Relaxed structures from a DFT study of an adlayer of acac on Al-terminated θ-CuAl2(001)

They can include metastable forms and reference structures, such as a clean host or a free molecule. Learned potentials proposed many of the starting structures, and made any amorphous part.

A slab (Al64C20Cu24H28O8), relaxed in rev-vdW-DF2 with the first 48 atoms held:
144
Lattice="12.0884 0 0 0 12.0884 0 0 0 27.5" pbc="T T F"
Al 3.979 0.957 6
Al 10.023 0.957 6
Al 0.957 2.065 6
Al 7.001 2.065 6
Al 5.088 3.979 6
Al 11.132 3.979 6
Al 2.065 5.088 6
Al 8.11 5.088 6
Al 3.979 7.001 6
Al 10.023 7.001 6
Al 0.957 8.11 6
Al 7.001 8.11 6
Al 5.088 10.023 6
Al 11.132 10.023 6
Al 2.065 11.132 6
Al 8.11 11.132 6
Cu 0 0 7.218
Cu 6.044 0 7.218
Cu 3.022 3.022 7.218
Cu 9.066 3.022 7.218
Cu 0 6.044 7.218
Cu 6.044 6.044 7.218
Cu 3.022 9.066 7.218
Cu 9.066 9.066 7.218
Al 2.065 0.957 8.435
Al 8.11 0.957 8.435
Al 5.088 2.065 8.435
Al 11.132 2.065 8.435
Al 0.957 3.979 8.435
Al 7.001 3.979 8.435
Al 3.979 5.088 8.435
Al 10.023 5.088 8.435
Al 2.065 7.001 8.435
Al 8.11 7.001 8.435
Al 5.088 8.11 8.435
Al 11.132 8.11 8.435
Al 0.957 10.023 8.435
Al 7.001 10.023 8.435
Al 3.979 11.132 8.435
Al 10.023 11.132 8.435
Cu 0 0 9.653
Cu 6.044 0 9.653
Cu 3.022 3.022 9.653
Cu 9.066 3.022 9.653
Cu 0 6.044 9.653
Cu 6.044 6.044 9.653
Cu 3.022 9.066 9.653
Cu 9.066 9.066 9.653
Al 0.916 2.074 10.746
Al 6.956 2.089 10.689
Al 6.974 8.127 10.708
Al 5.028 3.955 10.847
Al 11.124 3.961 10.768
Al 2.067 5.119 10.836
Al 8.117 5.138 10.839
Al 0.988 8.036 10.833
Al 5.088 10.023 10.845
Al 11.128 9.977 10.812
Al 2.119 11.173 10.805
Al 8.151 11.165 10.842
Al 4.034 1.004 10.948
Al 10.046 0.981 10.931
Al 3.972 7.012 10.887
Al 10.053 7.072 10.953
Cu 2.943 3.028 12.117
Cu 9.098 3.043 12.136
Cu 5.946 5.931 12.115
Cu 12.059 5.997 12.105
Cu 3.058 9.089 12.149
Cu 6.066 12.063 12.059
Cu 9.033 9.099 12.151
Cu 12.038 12.044 12.155
Al 6.846 3.673 12.949
Al 0.813 9.851 12.898
Al 2.038 0.898 12.993
Al 0.724 3.803 13.044
Al 7.967 1.039 13.056
Al 9.93 5.173 13.056
Al 7.74 7.219 13.142
Al 3.737 5.137 13.193
Al 6.834 9.9 13.167
Al 4.191 10.953 13.332
Al 10.038 10.993 13.308
Al 5.032 7.9 13.359
Al 11.059 1.917 13.47
Al 1.449 7.296 13.549
Al 4.669 2.515 13.88
O 8.889 6.232 14.222
Al 10.914 8.382 14.15
O 3.159 0.088 14.274
O 9.052 0.183 14.302
O 2.901 6.431 14.285
O 5.43 10.572 14.685
O 4.239 4.207 14.775
O 10.533 10.124 14.931
C 3.993 7.197 15.015
C 10.038 1.037 15.075
O 0.333 7.41 15.097
C 3.866 1.083 15.166
C 9.701 7.077 15.193
H 8.648 2.708 15.298
H 2.799 9.009 15.284
H 2.002 2.191 15.474
H 7.969 8.342 15.619
C 4.91 4.923 15.759
C 4.788 6.263 15.848
C 5.643 11.399 15.766
C 10.88 0.173 15.944
C 9.237 2.017 15.924
H 1.608 5.086 15.854
C 10.623 6.152 15.902
C 11.957 6.354 15.856
C 3.369 8.279 15.884
C 11.106 10.931 15.91
C 4.931 0.439 15.977
C 2.773 1.66 16.062
H 6.433 3.446 16.114
C 8.688 7.69 16.148
H 7.694 10.869 16.115
H 0.764 9.753 16.334
H 4.172 8.839 16.386
H 9.928 2.629 16.526
H 10.219 5.352 16.536
H 2.28 0.852 16.633
H 8.554 1.486 16.612
C 0.885 5.522 16.563
H 5.367 6.749 16.639
H 11.4 0.719 16.736
C 5.741 4.093 16.683
H 8.113 6.904 16.674
H 2.701 7.861 16.656
C 6.736 10.917 16.665
H 3.192 2.388 16.771
H 5.189 0.997 16.882
H 9.199 8.313 16.899
C 11.992 10.198 16.862
H 6.52 9.9 17.035
H 0.389 4.713 17.116
H 5.113 3.431 17.303
H 1.472 6.131 17.269
H 11.451 9.366 17.346
H 6.332 4.731 17.353
H 6.869 11.584 17.526
H 0.281 10.871 17.643

A slab (Al64C20Cu24H28O8), relaxed in rev-vdW-DF2 with the first 48 atoms held:
144
Lattice="12.0884 0 0 0 12.0884 0 0 0 27.5" pbc="T T F"
Al 3.979 0.957 6
Al 10.023 0.957 6
Al 0.957 2.065 6
Al 7.001 2.065 6
Al 5.088 3.979 6
Al 11.132 3.979 6
Al 2.065 5.088 6
Al 8.11 5.088 6
Al 3.979 7.001 6
Al 10.023 7.001 6
Al 0.957 8.11 6
Al 7.001 8.11 6
Al 5.088 10.023 6
Al 11.132 10.023 6
Al 2.065 11.132 6
Al 8.11 11.132 6
Cu 0 0 7.218
Cu 6.044 0 7.218
Cu 3.022 3.022 7.218
Cu 9.066 3.022 7.218
Cu 0 6.044 7.218
Cu 6.044 6.044 7.218
Cu 3.022 9.066 7.218
Cu 9.066 9.066 7.218
Al 2.065 0.957 8.435
Al 8.11 0.957 8.435
Al 5.088 2.065 8.435
Al 11.132 2.065 8.435
Al 0.957 3.979 8.435
Al 7.001 3.979 8.435
Al 3.979 5.088 8.435
Al 10.023 5.088 8.435
Al 2.065 7.001 8.435
Al 8.11 7.001 8.435
Al 5.088 8.11 8.435
Al 11.132 8.11 8.435
Al 0.957 10.023 8.435
Al 7.001 10.023 8.435
Al 3.979 11.132 8.435
Al 10.023 11.132 8.435
Cu 0 0 9.653
Cu 6.044 0 9.653
Cu 3.022 3.022 9.653
Cu 9.066 3.022 9.653
Cu 0 6.044 9.653
Cu 6.044 6.044 9.653
Cu 3.022 9.066 9.653
Cu 9.066 9.066 9.653
Al 6.966 2.098 10.693
Al 6.972 8.123 10.713
Al 0.927 2.062 10.759
Al 11.133 3.949 10.769
Al 8.138 5.156 10.821
Al 0.978 8.034 10.83
Al 11.115 9.985 10.817
Al 2.099 11.149 10.808
Al 3.991 0.971 10.912
Al 10.024 0.978 10.935
Al 5.016 3.962 10.867
Al 2.078 5.097 10.857
Al 3.965 6.992 10.885
Al 5.082 10.021 10.851
Al 8.12 11.177 10.873
Al 10.073 7.087 10.97
Cu 6.015 0.008 12.081
Cu 2.971 3.001 12.142
Cu 9.091 3.055 12.127
Cu 5.954 5.945 12.106
Cu 12.079 5.974 12.097
Cu 3.03 9.05 12.142
Cu 9.017 9.107 12.145
Cu 12.011 12.043 12.157
Al 0.796 9.839 12.902
Al 2.027 0.848 13.009
Al 6.865 3.774 12.959
Al 7.868 1.139 13.129
Al 0.756 3.786 13.053
Al 9.947 5.169 13.054
Al 7.741 7.22 13.153
Al 6.825 9.884 13.157
Al 3.852 4.998 13.344
Al 5.018 7.888 13.343
Al 4.172 10.886 13.325
Al 9.974 11.029 13.299
Al 11.04 1.935 13.466
Al 4.959 2.004 13.49
Al 1.518 7.229 13.529
Al 10.936 8.394 14.139
O 8.911 6.238 14.213
O 3.149 0.009 14.285
O 9.002 0.23 14.301
O 2.96 6.378 14.306
O 5.479 10.52 14.64
O 4.522 4.273 14.86
O 10.486 10.144 14.908
C 4.016 7.229 15.024
C 3.977 1.033 15.059
C 10.01 1.062 15.073
O 0.371 7.383 15.054
C 9.732 7.079 15.184
H 2.724 8.991 15.232
H 2.235 2.333 15.28
H 8.656 2.758 15.311
H 7.997 8.332 15.627
C 5.704 11.341 15.729
H 1.621 5.039 15.829
C 5.078 5.048 15.826
C 11.992 6.338 15.825
C 3.332 8.308 15.849
C 10.846 0.185 15.935
C 5.003 0.39 15.917
C 2.971 1.797 15.904
C 9.234 2.053 15.93
C 10.655 6.149 15.884
C 4.859 6.382 15.905
C 11.064 10.942 15.891
C 8.721 7.681 16.149
H 7.74 10.774 16.104
H 6.76 3.778 16.224
H 4.107 8.923 16.333
H 0.709 9.742 16.307
H 3.479 2.557 16.513
H 9.938 2.648 16.533
H 10.251 5.358 16.529
C 0.913 5.501 16.536
H 2.427 1.102 16.57
H 8.541 1.532 16.617
H 2.689 7.882 16.638
C 6.776 10.841 16.64
H 11.369 0.723 16.731
H 5.363 6.926 16.709
H 8.153 6.888 16.67
H 5.253 0.964 16.815
C 5.96 4.3 16.778
C 11.944 10.197 16.84
H 9.232 8.301 16.901
H 6.536 9.832 17.015
H 0.409 4.711 17.109
H 1.52 6.111 17.223
H 5.392 3.525 17.319
H 11.395 9.373 17.326
H 6.418 4.973 17.516
H 6.91 11.513 17.498
H 0.247 10.864 17.619

A slab (Al64C25Cu24H35O10), relaxed in rev-vdW-DF2 with the first 48 atoms held:
158
Lattice="12.0884 0 0 0 12.0884 0 0 0 27.5" pbc="T T F"
Al 3.979 0.957 6
Al 10.023 0.957 6
Al 0.957 2.065 6
Al 7.001 2.065 6
Al 5.088 3.979 6
Al 11.132 3.979 6
Al 2.065 5.088 6
Al 8.11 5.088 6
Al 3.979 7.001 6
Al 10.023 7.001 6
Al 0.957 8.11 6
Al 7.001 8.11 6
Al 5.088 10.023 6
Al 11.132 10.023 6
Al 2.065 11.132 6
Al 8.11 11.132 6
Cu 0 0 7.218
Cu 6.044 0 7.218
Cu 3.022 3.022 7.218
Cu 9.066 3.022 7.218
Cu 0 6.044 7.218
Cu 6.044 6.044 7.218
Cu 3.022 9.066 7.218
Cu 9.066 9.066 7.218
Al 2.065 0.957 8.435
Al 8.11 0.957 8.435
Al 5.088 2.065 8.435
Al 11.132 2.065 8.435
Al 0.957 3.979 8.435
Al 7.001 3.979 8.435
Al 3.979 5.088 8.435
Al 10.023 5.088 8.435
Al 2.065 7.001 8.435
Al 8.11 7.001 8.435
Al 5.088 8.11 8.435
Al 11.132 8.11 8.435
Al 0.957 10.023 8.435
Al 7.001 10.023 8.435
Al 3.979 11.132 8.435
Al 10.023 11.132 8.435
Cu 0 0 9.653
Cu 6.044 0 9.653
Cu 3.022 3.022 9.653
Cu 9.066 3.022 9.653
Cu 0 6.044 9.653
Cu 6.044 6.044 9.653
Cu 3.022 9.066 9.653
Cu 9.066 9.066 9.653
Al 2.081 5.128 10.717
Al 6.905 8.185 10.729
Al 11.239 9.942 10.703
Al 3.97 0.966 10.834
Al 9.992 0.951 10.75
Al 5.126 3.944 10.769
Al 11.153 3.973 10.839
Al 8.095 5.062 10.838
Al 9.964 6.935 10.766
Al 3.964 7.036 10.836
Al 5.035 10.046 10.786
Al 2.054 11.113 10.826
Al 8.124 11.185 10.765
Al 1.014 2.025 10.876
Al 7.05 2.061 10.86
Al 1.017 8.02 10.911
Cu 3.034 3.026 12.027
Cu 5.965 6.148 12.149
Cu 9.001 9.117 12.146
Cu 0.048 12.051 12.13
Cu 6.109 0.108 12.198
Cu 9.078 3.032 12.223
Cu 11.951 6.01 12.198
Cu 2.982 9.029 12.178
Al 11.268 2.113 12.899
Al 8.13 6.967 12.851
Al 11.172 8.264 12.852
Al 6.794 9.962 12.873
Al 3.872 11.246 12.882
Al 9.96 11.25 12.853
Al 6.791 3.968 13.012
Al 3.82 5.138 12.974
Al 1.249 4.26 13.171
Al 4.979 2.107 13.294
Al 1.898 7.054 13.484
Al 4.689 7.804 13.53
Al 1.202 10.338 13.473
Al 2.306 1.101 13.596
Al 7.83 1.373 13.625
Al 10.145 4.783 13.619
O 0.311 2.984 14.102
O 0.098 8.98 14.214
O 5.78 9.247 14.329
O 8.926 6.154 14.361
O 9.129 12.066 14.355
O 3.901 1.757 14.817
C 1.149 2.055 14.97
H 11.401 6.547 15.047
C 0.911 8.012 15.074
O 1.733 10.917 15.1
H 11.631 0.631 15.15
O 4.406 7.093 15.21
O 10.438 4.189 15.339
O 7.558 1.955 15.351
H 9.707 9.683 15.423
H 5.347 11.853 15.368
H 6.727 7.234 15.463
H 8.017 8.441 15.452
H 7.022 11.293 15.458
C 5.578 9.728 15.598
H 11.186 10.616 15.583
C 3.414 2.656 15.723
C 8.651 6.407 15.674
C 9.373 11.782 15.67
C 0.136 1.297 15.798
C 2.079 2.868 15.795
C 12.002 7.107 15.774
C 7.694 7.493 15.922
C 10.147 10.55 15.948
C 6.012 11.118 15.86
H 5.171 3.86 15.997
C 1.61 8.781 16.137
C 1.902 10.104 16.16
H 11.535 1.983 16.303
H 0.454 6.366 16.387
C 4.489 7.653 16.392
H 11.331 7.683 16.437
H 0.638 0.663 16.538
C 8.084 1.634 16.508
C 10.123 4.635 16.524
C 4.433 3.297 16.596
H 1.697 3.558 16.56
C 4.999 8.945 16.571
C 8.93 0.533 16.674
C 9.224 5.687 16.699
H 6.025 11.323 16.939
H 7.545 7.658 16.996
H 10.179 10.341 17.027
H 4.987 2.515 17.134
H 1.785 8.223 17.059
H 3.321 11.399 17.122
H 3.96 3.966 17.323
H 3.166 6.241 17.305
H 7.55 3.51 17.399
C 2.43 10.802 17.38
H 11.887 4.091 17.611
C 4.077 6.808 17.552
H 4.946 9.376 17.571
H 9.236 0.278 17.69
C 7.667 2.455 17.689
C 10.792 4.006 17.705
H 8.979 6.002 17.713
H 10.567 2.929 17.767
H 4.865 6.069 17.782
H 1.682 11.506 17.781
H 6.695 2.109 18.081
H 2.684 10.088 18.175
H 8.395 2.377 18.507
H 3.904 7.413 18.453
H 10.478 4.488 18.64

A slab (Al64C25Cu24H35O10), relaxed in rev-vdW-DF2 with the first 48 atoms held:
158
Lattice="12.0884 0 0 0 12.0884 0 0 0 27.5" pbc="T T F"
Al 3.979 0.957 6
Al 10.023 0.957 6
Al 0.957 2.065 6
Al 7.001 2.065 6
Al 5.088 3.979 6
Al 11.132 3.979 6
Al 2.065 5.088 6
Al 8.11 5.088 6
Al 3.979 7.001 6
Al 10.023 7.001 6
Al 0.957 8.11 6
Al 7.001 8.11 6
Al 5.088 10.023 6
Al 11.132 10.023 6
Al 2.065 11.132 6
Al 8.11 11.132 6
Cu 0 0 7.218
Cu 6.044 0 7.218
Cu 3.022 3.022 7.218
Cu 9.066 3.022 7.218
Cu 0 6.044 7.218
Cu 6.044 6.044 7.218
Cu 3.022 9.066 7.218
Cu 9.066 9.066 7.218
Al 2.065 0.957 8.435
Al 8.11 0.957 8.435
Al 5.088 2.065 8.435
Al 11.132 2.065 8.435
Al 0.957 3.979 8.435
Al 7.001 3.979 8.435
Al 3.979 5.088 8.435
Al 10.023 5.088 8.435
Al 2.065 7.001 8.435
Al 8.11 7.001 8.435
Al 5.088 8.11 8.435
Al 11.132 8.11 8.435
Al 0.957 10.023 8.435
Al 7.001 10.023 8.435
Al 3.979 11.132 8.435
Al 10.023 11.132 8.435
Cu 0 0 9.653
Cu 6.044 0 9.653
Cu 3.022 3.022 9.653
Cu 9.066 3.022 9.653
Cu 0 6.044 9.653
Cu 6.044 6.044 9.653
Cu 3.022 9.066 9.653
Cu 9.066 9.066 9.653
Al 0.909 2.126 10.663
Al 6.971 2.11 10.665
Al 6.959 8.18 10.707
Al 3.926 0.906 10.837
Al 9.961 0.932 10.848
Al 5.115 4.038 10.813
Al 11.127 4.005 10.834
Al 8.116 5.128 10.827
Al 11.214 9.961 10.821
Al 2.078 5.078 10.856
Al 3.945 7.03 10.882
Al 10.024 6.991 10.917
Al 1.122 7.992 10.877
Al 5.048 10.08 10.924
Al 2.021 11.068 10.993
Al 8.073 11.083 10.95
Cu 12.065 0.007 12.098
Cu 3.189 3.077 12.081
Cu 9.13 3.125 12.075
Cu 0.023 5.968 12.128
Cu 5.967 6.117 12.051
Cu 3.093 9.097 12.238
Cu 9.17 9.072 12.196
Cu 6.002 12.08 12.153
Al 1.976 1.169 12.973
Al 5.362 2.264 12.956
Al 11.588 8.231 13.004
Al 7.939 1.28 13.051
Al 11.276 2.12 13.105
Al 7.931 7.135 13.096
Al 5.318 8.219 13.227
Al 10.055 11.213 13.182
Al 1.236 3.926 13.265
Al 7.222 4.255 13.326
Al 4.152 5.082 13.346
Al 10.528 4.712 13.526
Al 7.179 10.112 13.513
Al 4.142 11.103 13.542
Al 0.618 10.452 13.99
O 8.847 0.162 14.195
Al 2.545 7.717 14.175
O 2.8 0.155 14.254
O 8.031 5.697 14.309
O 2.716 5.888 14.284
O 10.836 3.076 14.735
O 10.961 10.826 14.794
O 4.99 4.643 14.9
O 4.394 7.769 14.868
C 1.968 4.774 14.995
C 9.329 5.391 15.029
C 8.021 11.308 15.047
H 6.304 0.561 15.244
H 0.356 1.104 15.161
H 9.767 7.528 15.234
O 4.704 10.606 15.183
C 1.864 11.579 15.248
H 0.24 6.049 15.326
C 9.953 3.12 15.785
C 2.903 3.991 15.848
C 4.257 3.975 15.83
H 6.543 6.387 15.848
O 1.867 8.092 15.833
C 7.1 0.114 15.858
C 1.029 0.608 15.875
C 9.148 4.203 15.911
C 0.848 5.309 15.867
C 9.652 6.623 15.859
C 10.242 10.342 15.87
H 6.748 8.136 16.012
C 8.913 10.549 15.961
H 0.199 4.466 16.149
C 4.734 7.47 16.116
H 7.683 0.922 16.331
H 10.014 1.024 16.274
H 1.697 1.371 16.312
H 5.804 2.578 16.333
C 3.985 10.688 16.323
H 10.589 6.476 16.412
C 6.173 7.269 16.393
H 11.664 8.83 16.386
C 2.678 11.023 16.356
H 2.413 3.415 16.638
H 8.856 6.823 16.599
H 6.617 11.622 16.646
H 0.398 0.193 16.673
C 10.069 2.006 16.767
C 5.091 3.248 16.84
H 8.478 4.264 16.78
H 1.222 5.76 16.8
H 8.411 10.12 16.834
C 11.063 9.614 16.875
C 2.435 7.807 16.974
C 3.771 7.419 17.114
H 11.048 2.067 17.272
H 2.193 11.029 17.336
H 5.692 3.966 17.426
H 11.777 10.296 17.369
H 9.282 2.075 17.53
H 4.472 2.657 17.529
H 6.362 7.146 17.468
H 5.553 9.717 17.464
H 10.43 9.157 17.648
C 4.737 10.438 17.608
H 5.177 11.372 17.994
H 4.119 7.178 18.118
H 0.588 7.56 18.055
C 1.593 7.977 18.203
H 1.469 9.052 18.415
H 4.062 10.052 18.384
H 2.062 7.504 19.076

A slab (Al64C25Cu24H35O10), relaxed in rev-vdW-DF2 with the first 48 atoms held:
158
Lattice="12.0884 0 0 0 12.0884 0 0 0 27.5" pbc="T T F"
Al 3.979 0.957 6
Al 10.023 0.957 6
Al 0.957 2.065 6
Al 7.001 2.065 6
Al 5.088 3.979 6
Al 11.132 3.979 6
Al 2.065 5.088 6
Al 8.11 5.088 6
Al 3.979 7.001 6
Al 10.023 7.001 6
Al 0.957 8.11 6
Al 7.001 8.11 6
Al 5.088 10.023 6
Al 11.132 10.023 6
Al 2.065 11.132 6
Al 8.11 11.132 6
Cu 0 0 7.218
Cu 6.044 0 7.218
Cu 3.022 3.022 7.218
Cu 9.066 3.022 7.218
Cu 0 6.044 7.218
Cu 6.044 6.044 7.218
Cu 3.022 9.066 7.218
Cu 9.066 9.066 7.218
Al 2.065 0.957 8.435
Al 8.11 0.957 8.435
Al 5.088 2.065 8.435
Al 11.132 2.065 8.435
Al 0.957 3.979 8.435
Al 7.001 3.979 8.435
Al 3.979 5.088 8.435
Al 10.023 5.088 8.435
Al 2.065 7.001 8.435
Al 8.11 7.001 8.435
Al 5.088 8.11 8.435
Al 11.132 8.11 8.435
Al 0.957 10.023 8.435
Al 7.001 10.023 8.435
Al 3.979 11.132 8.435
Al 10.023 11.132 8.435
Cu 0 0 9.653
Cu 6.044 0 9.653
Cu 3.022 3.022 9.653
Cu 9.066 3.022 9.653
Cu 0 6.044 9.653
Cu 6.044 6.044 9.653
Cu 3.022 9.066 9.653
Cu 9.066 9.066 9.653
Al 0.914 2.119 10.663
Al 6.963 2.131 10.67
Al 6.957 8.177 10.713
Al 3.938 0.925 10.847
Al 9.996 0.912 10.818
Al 11.122 3.99 10.839
Al 5.103 4.053 10.81
Al 8.103 5.117 10.835
Al 11.181 9.972 10.834
Al 2.076 5.094 10.853
Al 10.011 6.979 10.9
Al 3.93 7.059 10.914
Al 1.085 8.018 10.871
Al 5.052 10.086 10.933
Al 8.09 11.06 10.936
Al 2.039 11.104 10.969
Cu 6.038 0.018 12.128
Cu 3.189 3.094 12.079
Cu 9.108 3.101 12.082
Cu 12.085 5.965 12.125
Cu 5.951 6.129 12.053
Cu 12.051 12.047 12.135
Cu 9.149 9.045 12.19
Cu 3.073 9.146 12.272
Al 8.159 1.032 12.891
Al 1.946 1.219 12.997
Al 5.421 2.288 12.953
Al 11.509 8.214 13.017
Al 11.259 2.083 13.119
Al 7.907 7.135 13.114
Al 1.215 3.934 13.249
Al 5.304 8.238 13.232
Al 7.212 4.263 13.339
Al 4.158 5.077 13.369
Al 10.254 10.953 13.43
Al 10.505 4.695 13.524
Al 7.172 10.122 13.521
Al 4.176 11.204 13.501
Al 1.118 10.241 13.62
O 8.979 0.029 14.2
O 2.812 0.21 14.248
Al 2.539 7.704 14.2
O 8.021 5.7 14.322
O 2.7 5.883 14.284
O 10.835 3.07 14.726
O 4.964 4.68 14.949
O 4.374 7.791 14.881
H 0.161 0.716 15.048
H 6.409 0.766 14.981
C 1.941 4.769 14.984
C 9.321 5.379 15.032
O 10.802 10.337 15.036
O 4.77 10.673 15.117
C 7.982 11.327 15.051
H 9.794 7.509 15.246
C 1.903 11.461 15.161
H 0.225 6.055 15.336
C 7.101 0.296 15.697
C 0.884 0.324 15.777
C 9.957 3.109 15.783
C 2.865 3.959 15.819
C 4.221 3.966 15.835
C 9.145 4.185 15.911
C 0.832 5.307 15.866
H 6.517 6.395 15.862
C 9.653 6.604 15.867
O 1.841 8.071 15.852
H 6.743 8.146 16.013
H 7.729 1.082 16.145
H 0.18 4.466 16.147
C 4.72 7.493 16.13
C 9.994 10.186 16.107
C 8.701 10.585 16.117
H 10.006 1.011 16.269
H 1.403 1.174 16.258
H 5.782 2.58 16.326
C 4.053 10.702 16.261
C 2.729 10.966 16.286
H 10.578 6.438 16.434
C 6.16 7.287 16.399
H 0.304 11.874 16.537
H 6.491 11.941 16.486
H 2.363 3.332 16.562
H 8.85 6.821 16.594
C 10.094 1.992 16.76
C 5.041 3.215 16.838
H 8.48 4.244 16.784
H 1.216 5.748 16.8
C 2.421 7.825 16.993
H 11.22 8.664 16.959
H 8.123 10.402 17.027
C 3.763 7.449 17.133
H 11.092 2.037 17.227
C 10.668 9.556 17.284
H 2.234 10.939 17.26
H 5.657 9.779 17.384
H 4.416 2.587 17.487
H 5.61 3.923 17.467
H 6.352 7.17 17.474
C 4.824 10.479 17.536
H 9.335 2.068 17.55
H 11.41 10.246 17.722
H 5.25 11.424 17.912
H 4.118 7.226 18.138
H 0.621 7.492 18.12
H 9.947 9.281 18.067
C 1.583 8.012 18.221
H 1.353 9.083 18.342
H 4.167 10.084 18.323
H 2.1 7.656 19.12

A slab (Al64C30Cu24H42O12), relaxed in rev-vdW-DF2 with the first 48 atoms held:
172
Lattice="12.0884 0 0 0 12.0884 0 0 0 27.5" pbc="T T F"
Al 3.979 0.957 6
Al 10.023 0.957 6
Al 0.957 2.065 6
Al 7.001 2.065 6
Al 5.088 3.979 6
Al 11.132 3.979 6
Al 2.065 5.088 6
Al 8.11 5.088 6
Al 3.979 7.001 6
Al 10.023 7.001 6
Al 0.957 8.11 6
Al 7.001 8.11 6
Al 5.088 10.023 6
Al 11.132 10.023 6
Al 2.065 11.132 6
Al 8.11 11.132 6
Cu 0 0 7.218
Cu 6.044 0 7.218
Cu 3.022 3.022 7.218
Cu 9.066 3.022 7.218
Cu 0 6.044 7.218
Cu 6.044 6.044 7.218
Cu 3.022 9.066 7.218
Cu 9.066 9.066 7.218
Al 2.065 0.957 8.435
Al 8.11 0.957 8.435
Al 5.088 2.065 8.435
Al 11.132 2.065 8.435
Al 0.957 3.979 8.435
Al 7.001 3.979 8.435
Al 3.979 5.088 8.435
Al 10.023 5.088 8.435
Al 2.065 7.001 8.435
Al 8.11 7.001 8.435
Al 5.088 8.11 8.435
Al 11.132 8.11 8.435
Al 0.957 10.023 8.435
Al 7.001 10.023 8.435
Al 3.979 11.132 8.435
Al 10.023 11.132 8.435
Cu 0 0 9.653
Cu 6.044 0 9.653
Cu 3.022 3.022 9.653
Cu 9.066 3.022 9.653
Cu 0 6.044 9.653
Cu 6.044 6.044 9.653
Cu 3.022 9.066 9.653
Cu 9.066 9.066 9.653
Al 6.904 2.124 10.675
Al 6.904 8.168 10.675
Al 10.011 0.916 10.753
Al 3.966 0.97 10.802
Al 11.192 3.94 10.79
Al 5.039 4.003 10.783
Al 8.145 5.146 10.784
Al 3.965 7.013 10.801
Al 10.01 6.959 10.752
Al 5.039 10.046 10.783
Al 11.192 9.983 10.79
Al 8.146 11.191 10.783
Al 1.03 2.007 10.875
Al 2.033 5.066 10.854
Al 1.03 8.051 10.876
Al 2.033 11.113 10.854
Cu 9.104 3.142 12.15
Cu 9.103 9.185 12.149
Cu 6.028 0.083 12.162
Cu 3.054 2.989 12.158
Cu 12.051 5.933 12.182
Cu 6.027 6.128 12.162
Cu 3.052 9.033 12.156
Cu 12.049 11.978 12.181
Al 8.177 1.008 12.84
Al 11.226 2.1 12.828
Al 6.833 3.828 12.771
Al 8.177 7.051 12.84
Al 11.223 8.14 12.829
Al 6.835 9.873 12.768
Al 3.835 5.205 12.924
Al 3.837 11.246 12.925
Al 1.996 1.024 13.396
Al 1.993 7.071 13.4
Al 1.222 10.245 13.444
Al 1.228 4.205 13.452
Al 10.186 4.859 13.553
Al 4.665 7.713 13.648
Al 10.184 10.902 13.554
Al 4.667 1.663 13.654
O 0.198 2.813 14.137
O 0.191 8.858 14.137
O 5.859 3.136 14.241
O 5.862 9.18 14.238
O 9.082 0.275 14.338
O 9.081 6.317 14.339
H 6.324 5.736 14.898
H 6.35 11.776 14.895
H 11.567 0.299 14.956
C 0.994 1.838 15.002
H 11.568 6.342 14.96
C 0.99 7.887 15.006
O 1.84 4.726 15.065
O 1.839 10.772 15.053
O 10.321 4.168 15.252
O 10.314 10.212 15.254
O 4.502 1.149 15.449
H 8.587 2.678 15.411
H 7.657 4.675 15.372
O 4.485 7.207 15.443
H 8.582 8.715 15.419
H 7.672 10.699 15.367
H 7.142 1.656 15.504
C 5.797 3.742 15.463
H 7.137 7.693 15.504
C 5.801 9.787 15.458
C 6.616 4.946 15.611
C 6.635 10.982 15.608
C 8.953 0.598 15.66
C 12.058 0.962 15.678
C 8.949 6.636 15.662
C 12.058 7.007 15.682
C 8.151 1.802 15.921
C 8.145 7.838 15.925
C 1.677 2.582 16.078
C 1.977 3.897 16.115
C 1.666 8.637 16.081
C 1.968 9.952 16.111
H 11.306 1.59 16.171
H 11.303 7.631 16.177
H 0.446 0.319 16.426
H 0.45 6.365 16.429
C 4.687 1.835 16.549
C 5.225 3.121 16.547
C 10.145 4.645 16.46
C 4.665 7.895 16.541
C 5.215 9.177 16.54
C 10.14 10.691 16.461
H 6.583 5.331 16.637
H 6.606 11.367 16.634
C 9.473 5.848 16.668
C 9.475 11.899 16.667
H 1.839 2.009 16.992
H 8.056 2.004 16.996
H 8.047 8.036 17
H 1.82 8.071 17.002
H 3.42 5.077 17.109
H 3.408 11.142 17.095
C 2.476 10.624 17.341
H 11.758 3.629 17.423
C 2.486 4.561 17.35
H 11.748 9.673 17.429
H 5.315 3.64 17.5
H 5.304 9.697 17.492
C 10.686 3.838 17.593
C 10.676 9.883 17.596
H 9.338 0.166 17.689
H 10.189 2.855 17.652
H 1.77 5.321 17.711
H 9.334 6.202 17.69
H 10.177 8.901 17.652
H 1.759 11.385 17.699
C 4.418 1.187 17.873
C 4.381 7.253 17.864
H 4.955 0.228 17.952
H 3.351 0.968 18.014
H 4.938 6.306 17.963
H 3.317 7.01 17.984
H 2.661 3.839 18.16
H 2.655 9.908 18.156
H 10.554 4.357 18.552
H 10.541 10.402 18.555
H 4.751 1.839 18.691
H 4.682 7.918 18.684
